Relaxed surfaces of LiZr15ScHf4O39 (P1)

Miller indices refer to the conventional cell with roughly a = 7.3 Å, b = 7.5 Å, c = 14.4 Å, alpha = 100.6°, beta = 81.0°, gamma = 114.1°. A slab's termination, or an adsorbate's site, needn't be the most stable one. Unless it was free, the lattice is the bulk crystal's, which may come from another functional.

A (011) slab (8 Hf, 2 Li, 78 O, 2 Sc and 30 Zr atoms), relaxed in r2SCAN with the first 46 atoms held:
120
Lattice="7.3191 0 0 1.9803 16.6039 0 0 0 26.6183" pbc="T T F"
Zr 2.358 12.563 11.252
O 5.952 8.475 11.418
Hf 7.824 9.694 11.516
O 2.418 10.443 11.564
O 4.35 12.174 11.624
Zr 6.274 12.902 11.606
O 3.442 5.815 11.746
O 8.14 14.114 11.703
Hf 4.414 10.051 11.898
O 4.478 1.883 12.121
O 5.367 14.81 12.145
Li 6.353 16.449 12.207
Zr 5.342 6.648 12.376
O 1.616 2.466 12.519
O 6.326 10.85 12.546
Zr 3.511 3.729 12.673
O 5.41 4.502 12.69
O 7.338 6.221 12.734
Zr 1.935 6.962 12.752
O 3.814 8.238 12.837
O 8.364 16.474 12.881
Zr 7.405 4.096 13
O 8.257 8.798 13.313
O 2.116 12.62 13.305
Zr 1.037 0.689 13.547
O 1.979 4.887 13.684
O 3.05 0.281 13.798
O 6.565 13.218 13.754
O 3.071 15.181 13.816
Zr 8.456 14.464 13.857
O 6.828 2.283 13.998
Sc 4.973 1.156 14.073
O 4.078 10.592 14.063
Zr 5.065 14.792 14.238
O 5.107 6.708 14.409
O 3.926 2.887 14.505
Hf 5.984 11.393 14.715
O 2.266 7.281 14.879
O 6.964 15.611 14.911
Zr 4.131 8.541 14.977
O 6.047 9.287 15.019
O 7.974 11.001 15.064
Hf 2.571 11.739 15.094
O 4.445 12.954 15.198
O 7.042 4.607 15.258
Zr 8.04 8.864 15.357
O 4.298 12.482 7.13
O 7.805 12.718 7.398
O 5.359 9.245 7.524
Zr 5.939 13.408 7.841
O 2.212 9.636 7.907
Zr 4.121 10.644 8.049
Sc 2.717 13.96 8.245
O 4.464 15.009 8.162
O 7.194 6.964 8.368
O 0.769 3.224 8.608
Zr 8.141 11.11 8.553
O 8.699 15.318 8.643
O 3.764 7.311 8.911
Hf 1.697 7.77 8.941
O 5.208 3.881 9.031
O 1.885 5.685 9.117
O 2.562 12.025 9.113
Zr 7.21 4.865 9.179
Hf 5.659 8.139 9.215
O 2.879 1.15 9.419
O 7.48 9.329 9.459
Zr 3.819 5.283 9.687
O 5.999 13.808 9.799
O 4.554 9.903 9.892
O 6.667 1.417 10.139
Zr 4.665 1.943 10.101
Zr 4.796 15.642 10.092
Zr 1.272 2.206 10.269
O 5.642 6.161 10.268
O 3.054 14.307 10.306
O 6.709 16.41 10.407
Zr 8.744 15.882 10.529
O 3.166 3.491 10.591
O 7.754 11.684 10.587
O 1.587 7.878 10.933
O 7.629 4.084 10.984
O 1.306 0.139 11.192
O 0.773 0.68 15.595
O 8.864 13.553 15.706
Zr 1.6 5.443 15.864
O 5.306 1.346 16.094
O 2.627 9.707 16.056
Zr 7.138 2.557 16.262
O 1.752 3.353 16.268
Zr 5.544 5.74 16.313
O 7.377 7.052 16.274
O 4.744 15.28 16.367
Zr 3.756 2.809 16.481
O 3.584 5.053 16.491
O 5.772 11.469 16.744
O 4.438 7.659 16.8
Zr 6.617 16.125 16.9
O 5.537 3.712 17.099
O 2.922 12.052 17.196
Hf 4.739 13.319 17.394
Zr 3.183 16.545 17.397
O 3.212 0.977 17.538
O 7.731 9.352 17.497
O 6.672 14.092 17.581
O 8.522 15.74 17.571
Hf 8.713 13.626 17.68
O 1.417 5.717 17.934
O 0.375 1.636 17.952
Zr 2.252 10.265 18.091
Li 3.051 5.181 18.323
Zr 7.754 7.429 18.332
O 3.21 14.45 18.251
O 5.868 6.393 18.43
O 4.224 9.929 18.648
Zr 6.184 10.806 18.556
Zr 4.49 7.893 18.739
O 8.186 11.715 18.706
O 2.277 8.278 18.981
O 5.251 12.395 19.12

A (010) slab (8 Hf, 2 Li, 78 O, 2 Sc and 30 Zr atoms), relaxed in r2SCAN with the first 55 atoms held:
120
Lattice="7.3191 0 0 -2.282 14.267 0 0 0 29.8205" pbc="T T F"
Sc 2.691 11.229 11.769
O 5.41 0.581 11.868
Zr 0.086 0.084 11.985
O 4.546 12.289 12.159
O 5.952 4.728 12.322
Zr 5.342 2.669 12.454
O 0.019 2.134 12.608
O 1.979 0.528 12.932
Zr 1.935 2.803 12.925
Hf 0.505 5.801 12.908
O 0.44 8.041 12.888
O 1.644 12.634 12.869
O -1.515 10.221 12.976
O 2.418 6.466 13.256
Hf 4.414 5.972 13.402
O 3.814 3.933 13.522
Zr 2.358 8.53 13.834
O 2.994 10.62 13.786
O 4.35 8.023 14.016
O 0.938 4.251 14.184
Zr 4.797 11.724 14.163
O 5.107 1.897 14.335
O -0.993 6.438 14.319
Zr -1.045 8.696 14.295
O 4.76 13.899 14.256
O -0.583 12.356 14.627
Zr 1.473 11.84 14.742
O 0.821 9.763 14.877
O 2.266 2.229 14.998
Zr 1.668 0.164 15.18
O 1.385 13.905 15.333
Zr 5.563 0.323 15.606
Zr 4.131 3.34 15.599
O 4.078 5.585 15.599
O 5.367 10.218 15.564
O 2.116 7.746 15.733
O 6.047 4.004 15.942
Zr 0.721 3.48 16.078
O 0.148 1.41 16.221
Li -0.967 11.691 16.288
O -0.754 8.11 16.386
Hf 5.984 6.052 16.521
O 0.655 5.552 16.681
O 4.577 1.782 16.887
O 1.045 11.44 16.913
O 2.624 3.978 17
Hf 2.571 6.213 17.008
Zr 1.137 9.206 16.987
O -0.861 13.587 17.039
O 3.071 9.878 17.241
Zr 5.065 9.35 17.469
O 4.445 7.281 17.597
O 3.596 13.958 17.639
O 5.031 11.442 17.918
Zr 3.017 11.916 17.855
O 0.792 1.278 7.587
O 0.754 12.973 7.922
O 5.204 1.635 8.262
O 4.421 13.197 8.303
Zr 2.509 13.828 8.525
Zr -1.045 13.949 8.619
Zr -0.098 2.521 8.874
O -0.136 4.7 8.934
O 5.106 6.96 9.031
O 1.877 3.249 9.067
Zr 3.787 2.622 9.487
Li 0.927 11.816 9.47
O 3.163 0.648 9.574
O 2.223 7.353 9.66
O 3.722 4.737 9.752
Hf 1.687 5.231 9.818
O 0.351 0.982 10.139
Hf 5.633 5.43 10.176
Zr 4.208 8.242 10.228
O 5.659 3.131 10.318
O 4.17 10.407 10.302
O 2.296 12.818 10.271
O -1.105 8.945 10.474
O -0.689 12.968 10.674
Zr 0.851 8.429 10.835
O 0.787 10.55 10.814
O 0.175 6.39 10.895
Zr -1.367 10.929 11.102
Zr 1.215 14.151 11.546
O 3.442 2.202 11.553
O 1.543 4.396 11.633
O 4.661 6.794 11.564
O 2.645 8.963 11.766
O 0.417 3.068 18.207
Zr 0.412 0.81 18.333
O 1.55 7.618 18.291
O 5.722 5.21 18.358
O -0.33 9.8 18.415
Sc -0.292 12.246 18.589
Zr 4.382 1.013 18.747
O 2.31 1.468 18.838
O 2.908 5.609 19.012
Zr 2.251 3.611 19.091
O 1.576 13.235 19.128
O 4.164 3.002 19.494
O 6.205 1.551 19.568
O 4.75 8.883 19.568
Zr 6.157 3.781 19.705
Hf 4.771 6.609 19.73
O 2.685 10.948 19.713
O -1.496 13.53 19.68
Hf 1.375 6.792 20.109
O -0.649 7.288 20.161
O 0.853 4.668 20.261
Zr -0.689 9.431 20.438
O -0.109 11.471 20.521
O 5.282 5.061 20.883
O 1.194 8.749 20.899
O 3.222 7.301 20.963
Zr 3.21 9.463 21.024
Zr 1.917 12.272 21.207
Zr -1.864 12.435 21.343
O 3.611 13.205 21.558
O 5.157 10.328 21.651
O 2.381 10.749 22.3

A (100) slab (8 Hf, 2 Li, 78 O, 2 Sc and 30 Zr atoms), relaxed in r2SCAN with the first 46 atoms held:
120
Lattice="7.47 0 0 -2.6531 14.2026 0 0 0 28.5148" pbc="T T F"
O 6.684 1.534 11.808
O 0.494 5.999 11.823
O 2.752 13.033 11.781
O 4.766 9.555 11.89
Hf 3.05 10.835 12.061
Hf -0.994 10.618 12.288
Zr 4.84 13.78 12.28
Zr 0.792 13.55 12.509
O 1.728 0.633 12.691
O 6.059 4.216 12.839
O -0.166 8.702 12.768
O 1.084 11.341 12.787
O 3.498 7.318 13.139
O 4.72 11.787 13.082
O 4.239 1.133 13.192
Zr 2.501 2.432 13.374
Zr 5.913 2.211 13.595
Zr 4.321 5.416 13.627
Zr 0.23 5.13 13.77
O 6.034 6.491 14.001
O 6.751 0.297 14.076
O 0.592 3.007 14.089
O 2.945 10.044 14.15
O 4.134 3.422 14.365
O -0.892 10.476 14.452
O 0.397 13.117 14.48
O 1.083 6.894 14.618
Zr -0.619 8.251 14.723
Hf 1.194 11.199 14.948
Zr 2.824 8.043 14.964
Hf 4.613 10.989 15.168
O 3.497 6.061 15.412
O 4.891 8.781 15.427
O 2.905 12.259 15.363
O 2.409 1.629 15.503
O 1.082 9.204 15.721
O 6.049 2.094 15.75
O -0.068 4.752 15.805
O -2.067 12.764 15.836
Li 1.511 5.653 16.01
Zr 3.681 14.057 16.038
Zr 0.695 2.805 16.295
Zr -0.358 13.823 16.268
Zr 4.083 2.621 16.502
O 2.376 3.926 16.676
O 0.463 11.885 16.745
O 3.885 6.93 7.372
O -1.549 9.522 7.588
O 2.144 9.859 7.846
O 3.428 12.473 7.813
Li 4.217 5.075 8.008
Zr 2.455 7.906 8.291
Hf 4.198 10.774 8.337
Zr 5.701 7.549 8.444
O 5.943 5.605 8.627
Hf 0.102 10.384 8.55
O -1.488 11.797 8.582
O 0.356 8.074 8.726
O 5.418 1.043 8.879
O 0.903 12.265 8.946
O 1.665 1.296 9.029
O 3.018 4.028 9.052
O 4.078 8.681 9.258
Zr 2.671 13.252 9.497
Zr -0.78 13.504 9.516
Zr 3.668 2.214 9.646
Zr 7.069 1.94 9.88
O 5.422 3.209 10.076
O 2.291 6.841 10.076
O 3.546 11.301 10.121
O 4.722 13.949 10.155
O 0.425 3.808 10.282
O -0.235 9.969 10.449
O 3.551 0.142 10.46
O 5.944 7.352 10.529
Sc 6.143 5.006 10.608
Zr 2.158 4.757 10.836
Zr 0.52 7.929 11.007
Zr 3.97 7.752 11.258
O 2.926 2.854 11.41
O 2.24 9.065 11.352
O 4.171 5.566 11.461
O -0.891 12.587 11.462
O 4.391 0.398 16.774
O -0.722 7.458 16.886
O 0.548 0.791 17.091
O 4.204 10.59 17.124
O 4.972 4.374 17.156
O 2.972 7.878 17.159
Sc 3.384 5.666 17.436
Zr -0.839 5.465 17.653
Zr 4.968 8.678 17.766
O 1.277 6.057 17.995
Zr 0.982 8.363 17.992
O -0.086 3.433 18.126
O 3.59 13.249 18.083
O -0.725 9.687 18.204
O -0.221 13.672 18.392
O 3.627 2.135 18.451
O 1.734 10.203 18.498
O 4.975 6.589 18.601
Hf 0.085 11.514 18.671
Hf 3.5 11.213 18.895
Zr 4.488 0.164 19.045
Zr -2.198 14.125 19.037
O 3.146 4.748 19.332
O 4.245 9.449 19.42
O -1.971 12.114 19.48
O 6.244 1.124 19.592
O 1.732 12.374 19.656
O 0.829 7.731 19.869
O 1.187 1.597 20.003
Zr -0.463 3.05 20.046
Zr 2.945 2.645 20.244
Zr 1.505 5.876 20.15
Zr 4.668 5.564 20.389
O 3.755 0.962 20.749
O 5.072 3.635 20.804
O 1.172 3.957 20.944
O 3.143 6.34 21.314
